Relaxed surfaces of Al3O3Si9N13 (P63/m)

Miller indices refer to the conventional cell with roughly a = 15.3 Å, c = 2.9 Å. A slab's termination, or an adsorbate's site, needn't be the most stable one. Unless it was free, the lattice is the bulk crystal's, which may come from another functional.

A (10-10) slab (6 Al, 26 N, 6 O and 18 Si atoms), relaxed in r2SCAN:
56
Lattice="2.9247 0 0 0 15.3394 0 0 0 26.985" pbc="T T F"
O 2.194 2.685 6.953
N 2.194 10.165 7.149
Al 0.731 2.784 7.748
Si 0.731 10.258 7.865
O 2.194 14.283 8.819
O 0.731 1.369 9.012
N 2.194 6.559 9.027
N 0.731 4.06 9.147
N 0.731 11.578 9.11
Al 0.731 13.312 9.094
Si 0.731 5.715 9.27
N 0.731 8.959 9.263
Al 2.194 0.596 9.531
Si 2.194 8.238 9.646
Si 0.731 3.7 10.79
Si 0.731 11.321 10.751
N 0.731 13.164 11.169
N 2.194 0.216 11.336
N 0.731 5.485 11.257
N 2.194 2.977 11.405
N 2.194 7.896 11.413
N 2.194 10.69 11.496
Si 2.194 13.921 11.834
Si 2.194 6.29 11.918
Si 2.194 1.531 12.399
Si 2.194 9.263 12.471
N 0.731 1.584 13.366
N 0.731 9.238 13.435
N 2.194 13.771 13.55
N 2.194 6.085 13.619
Si 0.731 13.746 14.514
Si 0.731 6.139 14.586
Si 0.731 1.38 15.066
Si 0.731 9.088 15.151
N 0.731 12.319 15.489
N 0.731 4.693 15.58
N 0.731 7.454 15.649
N 0.731 15.113 15.572
N 2.194 2.185 15.728
N 2.194 9.845 15.816
Si 2.194 3.97 16.195
Si 2.194 11.688 16.234
Si 0.731 14.771 17.339
Al 0.731 7.074 17.454
Si 2.194 1.955 17.715
N 2.194 14.05 17.722
N 2.194 3.61 17.838
Al 2.194 9.697 17.891
N 2.194 11.431 17.875
N 0.731 1.111 17.958
O 2.194 6.3 17.973
O 0.731 8.726 18.166
Si 2.194 12.751 19.12
Al 2.194 4.886 19.237
N 0.731 12.844 19.836
O 0.731 4.985 20.032

A (11-20) slab (12 Al, 52 N, 12 O and 36 Si atoms), relaxed in r2SCAN with the first 48 atoms held:
112
Lattice="2.9247 0 0 0 26.5686 0 0 0 29.2594" pbc="T T F"
N 2.194 4.377 11.828
N 2.194 17.813 11.79
Al 0.731 1.086 12.07
N 2.194 8.631 12.195
N 2.194 13.522 12.151
Si 0.731 14.502 12.181
N 2.194 21.954 12.24
O 2.194 0.11 12.275
Si 2.194 11.783 12.444
Al 2.194 24.895 12.409
Si 0.731 8.179 13.024
N 0.731 6.448 13.123
Si 0.731 21.438 13.074
Si 2.194 5.5 13.187
Si 2.194 18.764 13.24
N 0.731 19.708 13.217
N 0.731 11.365 13.297
O 0.731 24.585 13.358
O 0.731 2.094 13.548
N 0.731 15.491 13.608
Al 2.194 2.76 14.29
Si 2.194 15.983 14.414
N 2.194 4.518 14.588
N 0.731 8.856 14.63
N 2.194 17.712 14.63
N 0.731 22.051 14.671
Si 0.731 10.586 14.846
Al 0.731 23.808 14.969
N 2.194 11.078 15.652
O 2.194 24.475 15.712
O 2.194 1.984 15.902
N 2.194 6.86 16.042
Si 0.731 7.804 16.019
N 2.194 15.203 15.962
N 2.194 20.121 16.136
Si 0.731 21.069 16.072
Si 2.194 5.13 16.185
Si 2.194 18.39 16.235
Si 0.731 14.785 16.815
Al 0.731 1.674 16.85
N 0.731 4.615 17.02
O 0.731 26.459 16.984
Si 2.194 12.066 17.079
N 0.731 13.047 17.108
N 0.731 17.938 17.065
Al 2.194 25.482 17.19
N 0.731 22.191 17.431
N 0.731 8.756 17.469
N 0.731 8.009 6.99
N 0.731 22.156 6.963
Si 0.731 6.448 7.176
N 2.194 5.431 7.251
Si 0.731 23.654 7.525
N 2.194 24.497 7.906
O 2.194 10.575 8.049
Al 0.731 9.458 8.061
Si 0.731 21.136 8.247
O 2.194 15.407 8.306
N 2.194 20.124 8.347
N 2.194 2.376 8.35
Si 2.194 4.2 8.491
O 0.731 12.988 9.048
Al 0.731 14.842 8.984
Si 0.731 1.73 9.099
Si 2.194 18.623 9.052
Al 2.194 11.968 9.279
N 0.731 26.495 9.299
N 0.731 4.51 9.375
Si 2.194 25.512 9.37
N 0.731 17.99 9.5
N 0.731 8.935 9.839
N 0.731 22.062 9.785
Si 2.194 9.388 10.627
Si 2.194 22.605 10.592
N 0.731 2.226 10.737
N 2.194 24.351 10.675
N 0.731 15.498 10.8
N 2.194 11.101 10.884
Si 0.731 3.907 11.012
Si 0.731 17.098 11.131
Si 2.194 9.47 18.129
Si 2.194 22.661 18.247
N 0.731 15.468 18.375
N 2.194 11.07 18.459
N 2.194 24.343 18.522
N 0.731 2.218 18.585
Si 0.731 17.181 18.633
Si 0.731 3.964 18.667
N 2.194 17.633 19.42
N 2.194 4.506 19.475
N 2.194 8.579 19.759
Si 0.731 1.057 19.889
N 2.194 22.058 19.885
N 2.194 0.073 19.96
Al 0.731 14.601 19.98
Si 0.731 7.945 20.207
O 2.194 13.58 20.212
Si 2.194 24.839 20.16
Al 2.194 11.727 20.275
Si 0.731 22.369 20.769
N 0.731 6.444 20.913
N 0.731 24.193 20.909
Si 2.194 5.433 21.013
O 0.731 11.161 20.953
O 0.731 15.994 21.21
Al 2.194 17.11 21.198
N 0.731 2.071 21.353
Si 2.194 2.915 21.734
N 0.731 21.138 22.008
Si 2.194 20.121 22.084
N 2.194 4.413 22.296
N 2.194 18.56 22.27

A (21-30) slab (18 Al, 78 N, 18 O and 54 Si atoms), relaxed in r2SCAN with the first 60 atoms held:
168
Lattice="2.9247 0 0 0 40.5842 0 0 0 28.2436" pbc="T T F"
O 0.731 24.382 11.196
N 2.194 37.658 11.242
N 2.194 14.677 11.981
N 0.731 21.646 12.007
N 0.731 1.518 12.055
N 2.194 35.025 12.06
N 0.731 8.061 12.242
O 0.731 28.35 12.153
Si 2.194 31.763 12.443
Si 0.731 3.163 12.524
Si 2.194 11.386 12.484
Al 0.731 23.315 12.632
N 0.731 32.706 12.559
N 0.731 12.343 12.699
Si 0.731 14.106 12.739
Si 0.731 34.424 12.789
Si 2.194 17.755 12.851
Si 2.194 38.074 12.901
N 2.194 39.836 12.942
Al 2.194 28.864 13.009
Si 2.194 8.432 13.116
N 2.194 19.474 13.081
Si 0.731 0.209 13.156
Si 0.731 20.416 13.197
N 2.194 3.534 13.398
O 2.194 23.829 13.487
N 2.194 10.077 13.586
N 0.731 17.155 13.58
N 2.194 30.534 13.633
N 0.731 37.502 13.66
N 0.731 14.522 14.399
O 2.194 27.798 14.444
N 0.731 34.786 14.494
N 2.194 7.516 14.622
N 0.731 0.911 14.744
N 0.731 21.262 14.744
Si 2.194 4.194 15.002
Si 0.731 16.13 14.982
Si 0.731 36.444 15.033
Al 2.194 24.539 15.129
O 0.731 25.537 15.111
N 0.731 5.126 15.158
Si 0.731 6.852 15.344
Al 2.194 10.371 15.344
Al 0.731 27.314 15.317
Si 2.194 30.834 15.317
Al 0.731 13.146 15.533
N 2.194 32.559 15.504
Si 2.194 1.241 15.629
O 2.194 12.148 15.55
Si 2.194 21.555 15.68
Si 0.731 33.491 15.66
N 2.194 16.423 15.918
N 2.194 36.775 15.917
N 0.731 30.169 16.039
N 2.194 2.899 16.168
O 0.731 9.888 16.217
N 2.194 23.164 16.263
N 2.194 0.183 17.002
N 0.731 7.151 17.028
N 2.194 32.914 6.57
N 2.194 12.834 6.745
Si 0.731 33.915 6.687
N 0.731 35.486 6.79
Si 0.731 13.827 6.881
N 0.731 15.394 7.01
N 0.731 22.68 7.034
O 0.731 2.513 7.102
N 2.194 29.733 7.111
N 2.194 9.551 7.189
N 0.731 6.986 7.648
Si 2.194 11.31 7.644
Si 2.194 23.116 7.589
Si 2.194 31.486 7.582
N 0.731 27.152 7.714
Si 0.731 28.962 7.736
Si 0.731 8.757 7.767
Al 2.194 2.773 7.868
Al 0.731 36.647 8.147
Si 2.194 6.197 8.237
Si 0.731 16.513 8.269
Si 2.194 26.332 8.263
O 2.194 37.763 8.376
N 2.194 17.495 8.464
N 2.194 24.697 8.464
N 0.731 31.657 8.508
N 2.194 4.588 8.612
N 0.731 11.411 8.561
N 0.731 29.166 9.432
O 2.194 1.818 9.481
N 0.731 8.874 9.513
N 2.194 22.194 9.701
N 0.731 15.519 9.752
N 0.731 35.766 9.783
Si 2.194 18.622 9.859
N 0.731 19.622 9.913
Al 2.194 38.827 9.863
O 0.731 39.927 9.859
Si 0.731 10.5 10.044
Si 0.731 30.744 10.001
O 2.194 26.786 10.059
Al 0.731 1.113 10.24
N 2.194 6.603 10.183
Al 2.194 24.072 10.156
Si 2.194 4.692 10.305
Si 0.731 21.369 10.286
Al 0.731 27.732 10.454
Si 0.731 7.555 10.595
Si 2.194 15.776 10.631
Si 2.194 36.031 10.651
N 2.194 10.814 10.871
N 2.194 31.012 10.892
N 0.731 4.226 11.085
N 2.194 17.447 11.17
N 2.194 20.397 17.001
N 0.731 27.595 17.104
O 0.731 13.756 17.156
N 0.731 34.197 17.218
Si 2.194 17.09 17.535
Si 2.194 37.448 17.544
Si 0.731 29.262 17.561
Al 0.731 8.869 17.733
Si 0.731 19.931 17.808
Si 0.731 40.295 17.814
Si 2.194 3.17 17.912
N 0.731 18.063 17.884
N 0.731 38.421 17.887
Al 2.194 14.174 17.999
Si 2.194 23.446 17.98
N 2.194 25.274 17.963
Si 2.194 34.624 18.03
N 2.194 4.943 18.082
Si 0.731 26.197 18.138
Si 0.731 5.85 18.172
N 2.194 29.648 18.465
N 0.731 2.569 18.569
O 2.194 9.489 18.591
N 2.194 15.816 18.616
N 2.194 36.162 18.645
N 0.731 22.85 18.674
O 2.194 13.105 19.401
N 2.194 33.493 19.423
N 0.731 20.066 19.493
N 0.731 40.533 19.47
N 0.731 6.764 19.725
N 0.731 26.909 19.779
Si 0.731 18.463 19.935
Si 0.731 32.917 20.039
Al 0.731 38.86 20.001
Si 0.731 1.614 20.154
Si 2.194 30.257 20.178
Si 2.194 15.847 20.347
Si 0.731 21.858 20.268
Si 2.194 27.652 20.325
N 0.731 31.261 20.304
Si 2.194 7.437 20.409
Al 0.731 13.124 20.39
Al 2.194 10.2 20.499
N 2.194 17.66 20.494
Al 2.194 36.189 20.524
O 2.194 38.045 20.603
O 0.731 11.31 20.679
N 2.194 1.879 20.902
N 0.731 15.017 20.863
N 2.194 22.019 20.967
O 0.731 35.505 21.105
N 2.194 28.98 21.21
N 2.194 8.7 21.367
